MgAg2GeS4 (I-42m)

This crystal was derived from MgAg2GeTe4 (I-42m; itself a constructed crystal) by replacing Te by S.

VASP relaxed the cell in HSE06, with PBE PAW potentials (Mg, S, Ge_d, Ag), a 500 eV cutoff, Gaussian smearing of 0.02 eV, 25% exact exchange screened at 0.2 1/Å, and energies, forces and stresses corrected to twice the k-points along each axis by r2SCAN's change. A copy was also relaxed with r2SCAN (VASP) and the machine-learned potential PET-OMat-S.

Computing times, on virtual CPUs of a shared Intel Xeon server
Method | k-points | One run
HSE06 (VASP) | 3×3×3 | not given
r2SCAN (VASP) | 5×5×5 | not given
rSCAN (GPAW) | 5×5×5 | 5.2 min on 2 CPUs
TASK (GPAW) | 5×5×5 | 4.2 min on 2 CPUs
revM06 (VASP) | 3×3×3 | not given
PET-OMat-S | n/a | under 1 s on 1 CPU
One run is the wall time to compute the 8-atom cell from scratch, at fixed geometry with those k-points, plus any analysis of its bands, orbitals and charges, which differs between methods. Semilocal runs correct the energies, forces and stresses of HSE06 (VASP) for a coarse k-mesh, and a single run's time leaves them out.

The formation energy's elemental references include the S8 molecule. The HSE06 k-mesh is coarse, which can put its gap about 0.05 eV off.

The crystal is tetragonal (I-42m). Its primitive cell in extended XYZ format, in Å:
8
Lattice="2.7639 2.7639 5.8948 -2.7639 -2.7639 5.8948 2.7639 -2.7639 -5.8948" pbc="T T T"
Mg 0 0 0
Ge 0 0 5.895
Ag 2.764 0 2.947
Ag 0 -2.764 2.947
S 1.275 -1.275 4.588
S -1.275 -1.275 7.202
S 1.489 -1.489 -1.307
S 1.275 1.275 7.202

At 0 K, PET-OMat-S finds no imaginary vibration in a supercell of 64 atoms.

Property | HSE06 | r2SCAN | PET-OMat-S
Band gap (eV) | 2.08 | 1.29 | n/a
Formation energy (eV/atom) | −0.619 | −0.641 | −0.532
Volume per atom (Å³) | 22.52 | 22.32 | 22.89
Bulk modulus (GPa) | n/a | n/a | 56
Harmonic-mean electron mass (m_e) | n/a | 0.224 | n/a

In HSE06 the gap is direct; the valence edge is mainly S p and Ag d. revM06 typically makes a semiconductor's gap 1.3 eV too wide. The hybrid revM06 in the program VASP disagrees on the band gap, giving 3.59 eV. TASK in the program GPAW disagrees on the harmonic-mean electron mass, giving 0.342 m_e.